Relaxed crystal structures

Cs4NiOF4 (P4/nmm), relaxed in r2SCAN+U:
{"group": "P4/nmm", "origin": 2, "cell": {"a": 4.123, "c": 26.662}, "sites": [["O", "2a", 0.75, 0.25, 0], ["Ni", "2c", 0.25, 0.25, 0.0167], ["F", "2c", 0.25, 0.25, 0.0937], ["Cs", "2c", 0.25, 0.25, 0.2125], ["F", "2c", 0.25, 0.25, 0.3267], ["Cs", "2c", 0.25, 0.25, 0.4424], ["F", "2c", 0.25, 0.25, 0.5565], ["Cs", "2c", 0.25, 0.25, 0.6716], ["F", "2c", 0.25, 0.25, 0.7844], ["Cs", "2c", 0.25, 0.25, 0.9003]]}

Cs7Ni2F11 (Cmmm), relaxed in r2SCAN+U:
{"group": "Cmmm", "cell": {"a": 4.289, "b": 49.07, "c": 4.095}, "sites": [["Cs", "2a", 0, 0, 0], ["F", "2c", 0.5, 0, 0.5], ["F", "4i", 0, 0.0621, 0], ["Cs", "4j", 0, 0.4385, 0.5], ["Cs", "4i", 0, 0.1236, 0], ["F", "4j", 0, 0.3777, 0.5], ["F", "4i", 0, 0.1875, 0], ["Cs", "4j", 0, 0.3147, 0.5], ["Ni", "4i", 0, 0.2277, 0], ["F", "4j", 0, 0.2263, 0.5], ["F", "4i", 0, 0.2685, 0]]}

Cs3Ni2F7 (Cmmm), relaxed in r2SCAN+U:
{"group": "Cmmm", "cell": {"a": 4.274, "b": 25, "c": 4.049}, "sites": [["Cs", "2a", 0, 0, 0], ["F", "2c", 0.5, 0, 0.5], ["F", "4i", 0, 0.1267, 0], ["Cs", "4j", 0, 0.3776, 0.5], ["Ni", "4i", 0, 0.2061, 0], ["F", "4j", 0, 0.2034, 0.5], ["F", "4i", 0, 0.2865, 0]]}

Tl4NiOF4 (P4/nmm), relaxed in r2SCAN+U:
{"group": "P4/nmm", "origin": 2, "cell": {"a": 3.872, "c": 26.552}, "sites": [["O", "2a", 0.75, 0.25, 0], ["Ni", "2c", 0.25, 0.25, 0.0176], ["F", "2c", 0.25, 0.25, 0.0937], ["Tl", "2c", 0.25, 0.25, 0.2158], ["F", "2c", 0.25, 0.25, 0.3071], ["Tl", "2c", 0.25, 0.25, 0.4431], ["F", "2c", 0.25, 0.25, 0.534], ["Tl", "2c", 0.25, 0.25, 0.671], ["F", "2c", 0.25, 0.25, 0.7626], ["Tl", "2c", 0.25, 0.25, 0.9014]]}

Na4NiOF4 (R-3m), relaxed in r2SCAN+U:
{"group": "R-3m", "cell": {"a": 3.164, "c": 79.536}, "sites": [["F", "3a", 0, 0, 0], ["Ni", "6c", 0, 0, 0.3512], ["O", "6c", 0, 0, 0.6945], ["Na", "6c", 0, 0, 0.0476], ["F", "6c", 0, 0, 0.398], ["Na", "6c", 0, 0, 0.7483], ["F", "6c", 0, 0, 0.0987], ["Na", "6c", 0, 0, 0.449], ["F", "6c", 0, 0, 0.7993], ["Na", "6c", 0, 0, 0.1497], ["F", "3b", 0, 0, 0.5]]}

Na4NiOF4 (R3m), relaxed in r2SCAN+U:
{"group": "R3m", "cell": {"a": 3.166, "c": 79.227}, "sites": [["F", "3a", 0, 0, 0], ["Ni", "3a", 0, 0, 0.3511], ["O", "3a", 0, 0, 0.6945], ["Ni", "3a", 0, 0, 0.0475], ["O", "3a", 0, 0, 0.3911], ["Na", "3a", 0, 0, 0.744], ["F", "3a", 0, 0, 0.0948], ["Na", "3a", 0, 0, 0.4448], ["F", "3a", 0, 0, 0.7956], ["Na", "3a", 0, 0, 0.1456], ["F", "3a", 0, 0, 0.4964], ["Na", "3a", 0, 0, 0.8463], ["F", "3a", 0, 0, 0.1972], ["Na", "3a", 0, 0, 0.5471], ["F", "3a", 0, 0, 0.898], ["Na", "3a", 0, 0, 0.2479], ["F", "3a", 0, 0, 0.5987], ["Na", "3a", 0, 0, 0.9487], ["F", "3a", 0, 0, 0.2995], ["Na", "3a", 0, 0, 0.6495]]}

Na4NiOF4 (Cm), relaxed in r2SCAN+U:
{"group": "Cm", "cell": {"a": 5.502, "b": 3.155, "c": 26.469, "beta": 93.85}, "sites": [["Na", "2a", 0, 0, 0], ["Na", "2a", 0.0962, 0, 0.3071], ["Na", "2a", 0.1923, 0, 0.6143], ["Na", "2a", 0.3012, 0, 0.8976], ["Na", "2a", 0.3974, 0, 0.2048], ["Na", "2a", 0.4936, 0, 0.5119], ["Na", "2a", 0.6987, 0, 0.1024], ["Na", "2a", 0.7949, 0, 0.4095], ["Ni", "2a", 0.5966, 0, 0.793], ["Ni", "2a", 0.8864, 0, 0.7037], ["O", "2a", 0.2564, 0, 0.7626], ["O", "2a", 0.5449, 0, 0.6728], ["F", "2a", 0.0476, 0, 0.1523], ["F", "2a", 0.1438, 0, 0.4595], ["F", "2a", 0.3489, 0, 0.0499], ["F", "2a", 0.445, 0, 0.3571], ["F", "2a", 0.6501, 0, 0.9476], ["F", "2a", 0.7463, 0, 0.2547], ["F", "2a", 0.8425, 0, 0.5618], ["F", "2a", 0.9521, 0, 0.8462]]}

Li3NiOF3 (P4/mmm), relaxed in HSE06:
{"group": "P4/mmm", "cell": {"a": 2.875, "c": 8.206}, "sites": [["Li", "1a", 0, 0, 0], ["Li", "2h", 0.5, 0.5, 0.2486], ["Ni", "1b", 0, 0, 0.5], ["O", "1d", 0.5, 0.5, 0.5], ["F", "1c", 0.5, 0.5, 0], ["F", "2g", 0, 0, 0.2404]]}

Na4NiOF4 (P4/nmm), relaxed in r2SCAN+U:
{"group": "P4/nmm", "origin": 2, "cell": {"a": 3.149, "c": 22.719}, "sites": [["Ni", "2c", 0.25, 0.25, 0.0441], ["F", "2c", 0.25, 0.25, 0.1411], ["Na", "2c", 0.25, 0.25, 0.244], ["F", "2c", 0.25, 0.25, 0.3464], ["Na", "2c", 0.25, 0.25, 0.4488], ["F", "2c", 0.25, 0.25, 0.5512], ["Na", "2c", 0.25, 0.25, 0.6535], ["F", "2c", 0.25, 0.25, 0.7558], ["Na", "2c", 0.25, 0.25, 0.8582], ["O", "2c", 0.25, 0.25, 0.9565]]}

Na4NiOF4 (Pmmn), relaxed in r2SCAN+U:
{"group": "Pmmn", "origin": 2, "cell": {"a": 3.164, "b": 4.444, "c": 16.178}, "sites": [["Ni", "2a", 0.25, 0.25, 0.0379], ["Na", "2a", 0.25, 0.25, 0.8588], ["Na", "2a", 0.25, 0.25, 0.2436], ["Na", "2a", 0.25, 0.25, 0.6532], ["Na", "2a", 0.25, 0.25, 0.4485], ["O", "2b", 0.25, 0.75, 0.0369], ["F", "2b", 0.25, 0.75, 0.8616], ["F", "2b", 0.25, 0.75, 0.2454], ["F", "2b", 0.25, 0.75, 0.6543], ["F", "2b", 0.25, 0.75, 0.4492]]}
